Relaxed surfaces of Sr3La3Sc3SiGe2O18 (P3)

Miller indices refer to the conventional cell with roughly a = 5.5 Å, c = 13.4 Å. A slab's termination, or an adsorbate's site, needn't be the most stable one. Unless it was free, the lattice is the bulk crystal's, which may come from another functional.

A (01-11) slab (6 Ge, 9 La, 54 O, 9 Sc, 3 Si and 9 Sr atoms), relaxed in r2SCAN with the first 34 atoms held:
90
Lattice="5.5385 0 0 -2.7693 14.2837 0 0 0 29.0522" pbc="T T F"
Ge 0 4.273 12.028
O 1.433 5.493 12.196
O 3.061 12.707 12.338
La 0 12.667 12.43
O 4.33 5.623 12.563
Sc 2.769 6.949 12.771
O 1.151 8.26 12.993
Sr 0 1.071 13.169
O 2.534 1.061 13.253
O -1.398 8.404 13.396
Si 0 9.552 13.541
O 1.374 10.716 13.727
O 0.305 3.762 13.826
La 2.769 3.74 13.915
O -1.178 10.83 14.047
Sc 2.769 12.145 14.314
O 1.175 13.464 14.463
Sr 0 6.419 14.658
O 2.545 6.401 14.742
O -1.467 13.634 14.939
Ge 2.769 0.555 15.051
O 4.206 1.76 15.214
O 0.247 9.073 15.273
La 2.769 9.028 15.425
O 1.567 1.897 15.597
Sc 0 3.203 15.804
O 3.935 4.517 15.945
Sr 0 11.676 16.178
O 2.573 11.642 16.324
O 1.299 4.694 16.442
Ge 2.769 5.883 16.546
O -1.336 7.104 16.714
O 3.061 0.034 16.856
La 2.769 14.277 16.948
O 0.32 3.788 7.789
O 0.395 11.42 7.872
La 2.599 11.226 8.166
Sc -0.038 5.591 8.34
O 3.878 6.761 8.556
O 2.6 13.689 8.661
Sr 0.049 13.736 8.808
O 1.462 6.742 9.006
O -1.61 9.224 9.035
Si 2.788 7.897 9.233
O 3.163 2.139 9.299
La -0.073 2.19 9.283
O 1.541 9.148 9.39
Sc -0.059 10.475 9.634
O -1.494 11.912 10.009
Sr 2.717 4.707 10.095
O -0.292 4.888 10.208
O 1.412 11.905 10.358
Ge 2.779 13.256 10.533
O 1.372 0.212 10.71
O 3.055 7.597 10.865
La 0.011 7.447 10.993
O 4.215 0.15 11.08
Sc 2.758 1.618 11.247
O 1.172 2.973 11.36
Sr 2.764 10.111 11.699
O -0.192 9.985 11.751
O 4.084 3.086 11.9
O 1.581 7.236 17.08
Sc -0.001 8.559 17.259
O -1.58 9.893 17.482
O -0.24 2.608 17.701
Sr 2.755 2.643 17.774
O 1.391 9.972 17.863
Si 2.768 11.168 18.054
O -1.446 12.415 18.207
O 3.047 5.378 18.394
La 0.014 5.32 18.464
O 1.571 12.427 18.512
Sc 0.05 13.804 18.98
O 1.245 0.869 19.114
O -0.302 7.906 19.169
Sr 2.714 8.096 19.222
Ge -0.019 2.232 19.453
O 4.299 0.864 19.56
O 1.337 3.478 19.726
O 3.013 10.667 19.748
La -0.055 10.649 19.902
O 4.32 3.534 19.986
Sc 2.82 4.812 20.327
O 1.259 6.234 20.492
Sr 2.855 13.124 20.521
O -0.175 12.753 20.698
Ge -0.066 7.346 20.886
O 4.024 6.38 21.009
O 0.283 8.874 21.576

A (01-11) slab (6 Ge, 9 La, 54 O, 9 Sc, 3 Si and 9 Sr atoms), relaxed in r2SCAN with the first 34 atoms held:
90
Lattice="5.5385 0 0 -2.7693 14.2837 0 0 0 29.0757" pbc="T T F"
Sr 2.769 10.065 12.074
O -0.196 10.031 12.22
O 4.068 3.083 12.338
Ge 0 4.273 12.442
O 1.433 5.493 12.61
La 0 12.667 12.844
O 3.061 12.707 12.752
O 4.33 5.623 12.976
Sc 2.769 6.949 13.185
O 1.151 8.26 13.407
Sr 0 1.071 13.583
O 2.534 1.061 13.667
O -1.398 8.404 13.81
Si 0 9.552 13.955
O 1.374 10.716 14.141
O 0.305 3.762 14.24
La 2.769 3.74 14.329
O -1.178 10.83 14.461
Sc 2.769 12.145 14.728
O 1.175 13.464 14.877
Sr 0 6.419 15.071
O 2.545 6.401 15.156
O -1.467 13.634 15.353
Ge 2.769 0.555 15.465
O 4.206 1.76 15.628
O 0.247 9.073 15.687
La 2.769 9.028 15.839
O 1.567 1.897 16.011
Sc 0 3.203 16.218
O 3.935 4.517 16.359
Sr 0 11.676 16.592
O 2.573 11.642 16.738
O 1.299 4.694 16.856
Ge 2.769 5.883 16.96
O 2.048 1.437 7.554
O 4.295 3.754 7.951
Ge 2.796 2.867 8.145
O 0.389 11.386 8.29
O 1.458 3.931 8.612
La 2.577 11.204 8.573
Sc -0.07 5.418 8.733
Sr -0.025 13.757 9.002
O 3.957 6.745 9.054
O 2.547 13.711 9.098
O 1.445 6.765 9.364
O -1.63 9.219 9.464
Si 2.781 7.875 9.639
La 0.118 2.012 9.656
O 3.261 2.174 9.778
O 1.527 9.158 9.847
Sc -0.066 10.498 10.071
O -1.527 11.912 10.4
Sr 2.754 4.834 10.595
O -0.259 4.858 10.612
O 1.391 11.914 10.797
Ge 2.76 13.243 10.941
O 1.39 0.232 11.051
La 0.021 7.445 11.338
O 3.027 7.569 11.275
O 4.264 0.204 11.507
Sc 2.788 1.601 11.726
O 1.155 2.927 11.756
O 4.151 7.141 17.075
O 3.043 0.071 17.318
La 2.775 14.238 17.404
O 1.558 7.198 17.56
Sc -0.035 8.521 17.717
O -1.586 9.918 17.913
Sr 2.782 2.666 18.024
O -0.277 2.46 18.095
O 1.38 9.986 18.23
Si 2.731 11.147 18.452
O -1.444 12.365 18.663
O 3.201 5.321 18.79
O 1.553 12.428 18.915
La 0.168 5.567 19.108
Sc 0.042 13.848 19.443
O 1.169 0.769 19.602
O -0.299 8.036 19.662
Sr 2.708 8.056 19.651
Ge -0.035 2.2 19.852
O 1.423 3.349 19.993
O 4.237 0.877 20.063
La -0.142 10.672 20.083
O 2.937 10.639 20.179
O 4.519 3.556 20.571
Sc 2.765 4.561 20.639
O 1.661 6.121 20.861
Sr 2.82 13.099 20.945
O -0.171 12.693 21.119

A (10-10) slab (6 Ge, 9 La, 54 O, 9 Sc, 3 Si and 9 Sr atoms), relaxed in r2SCAN with the first 33 atoms held:
90
Lattice="5.5385 0 0 0 13.4543 0 0 0 29.6967" pbc="T T F"
O 1.166 1.171 12.284
O 4.143 7.755 12.276
O 1.592 7.755 12.616
O 4.068 1.171 12.811
O 3.016 5.688 13.181
Ge 0 2.256 13.309
La 0 5.594 13.309
Sc 0 8.904 13.309
Sr 0 12.312 13.309
O 2.534 12.274 13.384
O 1.433 3.349 13.877
O 3.944 10.096 13.892
O 4.33 3.349 14.266
O 1.302 10.096 14.398
O 0.305 1.171 14.831
La 2.769 1.121 14.908
Sc 2.769 4.527 14.908
Sr 2.769 7.836 14.908
Ge 2.769 11.194 14.908
O 5.342 7.755 15.033
O 4.206 12.274 15.466
O 1.151 5.688 15.557
O 1.567 12.274 15.873
O 4.141 5.688 15.985
O 3.061 10.096 16.433
Sr 0 3.395 16.506
Si 0 6.72 16.506
La 0 10.028 16.506
Sc 0 13.434 16.506
O 2.545 3.349 16.58
O 3.935 1.171 17.08
O 1.374 7.755 17.073
O 4.361 7.755 17.413
O 2.259 1.166 7.545
O 3.109 7.57 7.45
La 2.668 5.733 8.495
Sr 2.769 12.429 8.457
Sc 2.737 9.007 8.622
Ge 2.766 2.287 8.708
O 0.418 5.901 8.662
O 5.27 12.582 8.745
O 4.055 3.468 8.77
O 1.24 10.225 9.017
O 1.412 3.153 9.464
O 4.115 10.119 9.496
Sc 5.484 4.553 10.01
Ge 0.012 11.24 9.997
La 0.074 0.996 10.087
O 3.203 1.184 10.08
Sr 5.505 7.839 10.148
O 2.543 7.802 10.226
O 1.463 12.325 10.667
O 3.89 5.701 10.756
O 4.303 12.188 11.141
O 1.368 5.655 11.243
O 0.325 10.088 11.579
Si 2.753 6.707 11.727
La 2.766 10.089 11.709
Sc 2.801 13.426 11.749
Sr 2.74 3.434 11.758
O 5.28 3.363 11.776
O 1.327 1.168 17.647
La 2.746 5.504 18.008
O 0.27 5.683 17.995
Sc 2.749 8.919 18.03
Ge 2.81 2.241 18.134
Sr 2.777 12.31 18.095
O 5.292 12.239 18.261
O 4.162 3.455 18.591
O 1.179 10.096 18.628
O 1.59 3.312 19.172
O 4.039 10.029 19.238
O 3.208 1.085 19.62
O 2.451 7.709 19.682
Sr 5.489 7.83 19.663
Ge 0.004 11.135 19.812
La 0.176 1.192 19.928
Sc 5.496 4.46 19.866
O 1.518 12.181 20.335
O 3.942 5.766 20.406
O 4.374 12.112 20.908
O 1.41 5.685 20.951
Si 2.696 6.681 20.964
O 5.083 3.056 21.143
O 0.439 9.846 21.107
La 2.694 9.883 21.227
Sc 2.808 13.367 21.187
Sr 2.684 3.364 21.462
O 1.676 1.249 21.905
O 3.012 7.71 22.141

A (11-20) slab (8 Ge, 12 La, 72 O, 12 Sc, 4 Si and 12 Sr atoms), relaxed in r2SCAN with the first 48 atoms held:
120
Lattice="9.593 0 0 0 13.4543 0 0 0 26.7146" pbc="T T F"
O 3.122 12.274 11.75
O 9.519 3.349 11.76
O 6.27 7.755 11.788
La 1.599 1.121 11.985
Ge 7.994 2.256 11.985
Sr 4.796 3.395 11.985
Sc 1.599 4.527 11.985
La 7.994 5.594 11.985
Si 4.796 6.72 11.985
Sr 1.599 7.836 11.985
Sc 7.994 8.904 11.985
La 4.796 10.028 11.985
Ge 1.599 11.194 11.985
Sr 7.994 12.312 11.985
Sc 4.796 13.434 11.985
O 3.325 5.688 12.232
O 6.472 1.171 12.289
O 0.074 10.096 12.277
O 5.746 5.688 13.135
O 9.019 1.171 13.15
O 2.614 10.096 13.159
O 3.695 1.171 13.283
O 6.905 10.096 13.287
O 7.426 3.349 13.418
O 0.522 5.688 13.356
O 4.23 7.755 13.359
O 1.041 12.274 13.421
O 2.241 3.349 13.545
O 8.686 7.755 13.576
O 5.43 12.274 13.552
O 4.723 3.349 14.529
O 7.919 12.274 14.519
O 1.473 7.755 14.557
La 6.395 1.121 14.754
Ge 3.198 2.256 14.754
Sr 0 3.395 14.754
Sc 6.395 4.527 14.754
La 3.198 5.594 14.754
Si 0 6.72 14.754
Sr 6.395 7.836 14.754
Sc 3.198 8.904 14.754
La 0 10.028 14.754
Ge 6.395 11.194 14.754
Sr 3.198 12.312 14.754
Sc 0 13.434 14.754
O 8.122 5.688 15.001
O 4.87 10.096 15.046
O 1.675 1.171 15.059
O 7.428 2.88 8.17
O 2.312 3.514 8.196
O 4.218 7.298 8.181
O 1.044 11.774 8.171
O 5.507 12.474 8.197
O 8.785 7.869 8.298
O 7.945 12.205 9.041
La 6.438 1.066 9.096
O 4.749 3.298 9.069
La 0.042 9.966 9.105
Sr 0.034 3.328 9.167
Sc 6.544 4.297 9.189
La 3.226 5.53 9.159
O 1.492 7.686 9.153
Sr 6.434 7.769 9.178
Sc 3.317 8.697 9.219
Sr 3.235 12.26 9.163
Sc 0.139 13.199 9.17
O 1.715 1.118 9.314
Ge 3.129 2.374 9.309
O 4.901 10.07 9.313
Ge 6.322 11.322 9.305
O 8.168 5.653 9.358
Si 9.521 6.851 9.408
O 4.188 1.047 10.178
O 0.913 5.568 10.198
O 7.376 9.968 10.181
O 8.527 1.178 10.449
O 5.338 5.697 10.546
O 2.144 10.109 10.467
O 2.608 3.173 10.847
O 9.025 7.602 10.832
O 7.04 3.425 10.877
O 3.898 7.83 10.903
O 5.824 12.102 10.852
O 0.641 12.367 10.881
O 4.241 1.12 15.836
O 0.969 5.646 15.817
O 7.431 10.06 15.839
O 8.487 1.288 15.88
O 5.308 5.81 15.896
O 2.11 10.214 15.888
O 9.023 7.756 16.175
O 2.618 3.344 16.255
O 5.822 12.27 16.273
O 7.048 3.482 16.537
O 3.9 7.876 16.526
O 0.644 12.403 16.544
Si 4.877 6.592 17.333
Ge 8.073 2.125 17.438
O 9.494 3.381 17.435
O 6.222 7.813 17.386
Ge 1.673 11.07 17.434
O 3.088 12.334 17.434
La 1.567 1.179 17.533
Sc 1.494 4.762 17.523
La 7.951 5.676 17.504
Sc 7.87 9.155 17.546
La 4.768 10.106 17.526
Sc 4.685 0.237 17.564
O 3.33 5.768 17.618
Sr 1.586 7.919 17.642
O 6.461 1.257 17.741
Sr 4.769 3.464 17.691
O 0.065 10.164 17.716
Sr 7.972 12.379 17.7
O 5.732 5.635 18.415
O 9.017 1.053 18.527
O 3.552 1.502 18.543
O 0.355 6.002 18.528
O 2.622 10.011 18.529
O 6.76 10.411 18.543

A (01-13) slab (8 Ge, 12 La, 72 O, 12 Sc, 4 Si and 12 Sr atoms), relaxed in r2SCAN with the first 43 atoms held:
120
Lattice="5.5385 0 0 -2.7693 19.6996 0 0 0 28.7274" pbc="T T F"
O 2.545 9.348 12.079
O 1.302 19.37 12.211
Sc 0 17.759 12.339
O 0.305 6.583 12.475
O -1.395 16.221 12.473
La 2.769 6.605 12.564
O 1.592 16.469 12.705
Si 2.769 15.101 12.842
O -1.619 13.702 12.947
Sr 0 3.891 13.125
O 2.534 3.92 13.204
O 1.372 14.014 13.24
Sc 0 12.435 13.351
O -1.336 10.877 13.508
O 0.292 1.156 13.601
La 2.769 1.163 13.702
O 1.561 11.161 13.774
Ge 2.769 9.716 13.919
O 3.935 8.226 14.011
Sr 2.769 18.198 14.211
O 1.299 8.611 14.372
O -0.196 18.235 14.356
Sc 0 6.994 14.489
O 4.206 5.441 14.626
O 3.016 15.47 14.601
La 0 15.499 14.756
O 1.567 5.738 14.904
Ge 2.769 4.295 15.034
O 3.944 2.804 15.142
Sr 2.769 12.829 15.271
O -0.224 12.852 15.354
O 1.302 3.174 15.487
Sc 0 1.563 15.615
O 4.143 0.025 15.749
La 0 10.108 15.84
O 3.074 10.087 15.751
O 1.592 0.273 15.981
Si 0 18.604 16.117
O 1.151 17.205 16.223
Sr 2.769 7.395 16.401
O -0.235 7.424 16.48
O -1.398 17.518 16.515
Sc 2.769 15.939 16.627
O 0.293 1.642 7.525
Sc 2.726 19.49 7.912
O 1.167 18.262 7.955
O 3.156 8.225 8.127
La -0.187 8.363 8.438
O -1.35 18.294 8.479
Ge 0.039 17.006 8.626
O 1.362 15.707 8.713
O -0.2 5.915 8.751
Sr 2.786 5.79 8.878
O -1.309 15.769 8.924
Sc 2.734 14.256 9.053
La -0.091 2.993 9.208
O 3.143 3.176 9.177
O 1.332 12.773 9.379
O 1.071 10.282 9.482
O -1.223 12.853 9.526
Sr 2.718 0.344 9.847
Si 0.029 11.674 9.78
O 5.232 0.352 9.864
O -1.301 10.438 9.904
Sc 2.707 9.024 9.951
O 1.367 7.463 10.243
La 2.793 17.278 10.356
O 0.302 17.427 10.38
Ge -0.005 6.179 10.634
O 4.263 7.635 10.558
O 1.225 4.791 10.735
Sr 0.017 14.678 10.837
O 2.613 14.722 11.043
Sc 2.761 3.462 11.143
O 4.081 5.101 11.122
O 1.388 1.926 11.288
O 0.252 11.873 11.432
La 2.804 11.992 11.424
O 4.301 2.19 11.643
Ge -0.02 0.771 11.735
O -1.592 19.015 11.85
Sr -0.021 9.275 12.025
O 1.43 14.386 16.833
O 3.062 4.595 16.935
La 0.004 4.726 16.929
O -1.229 14.665 17.107
Ge -0.009 13.229 17.223
O 1.163 11.714 17.279
Sr 2.763 2.017 17.496
O -0.196 2.095 17.539
O -1.436 12.075 17.623
Sc 2.775 10.554 17.809
O 0.235 18.949 17.929
O 1.387 8.991 17.988
La 2.794 19.049 18.018
Ge -0.02 7.771 18.344
O -1.287 9.165 18.265
O 1.27 6.34 18.416
Sr -0.026 16.339 18.555
O 2.488 16.429 18.577
O 4.154 6.511 18.699
Sc 2.801 4.873 19.054
O 0.297 13.527 19.084
Si -0.019 2.29 19.192
O 1.231 3.551 19.153
La 2.667 13.589 19.168
O 1.243 1.065 19.409
O 4.383 3.613 19.429
Sr 0.046 10.96 19.539
O 4.32 1.101 19.633
O 2.55 11.224 19.763
Sc 0.052 19.461 19.889
La 2.661 7.986 20.011
O -1.452 17.965 20.034
O 0.241 8.067 20.223
Ge 2.724 16.873 20.321
O 1.314 17.897 20.469
Sr 0.067 5.506 20.607
O 2.58 5.897 20.828
O 2.975 15.278 20.913
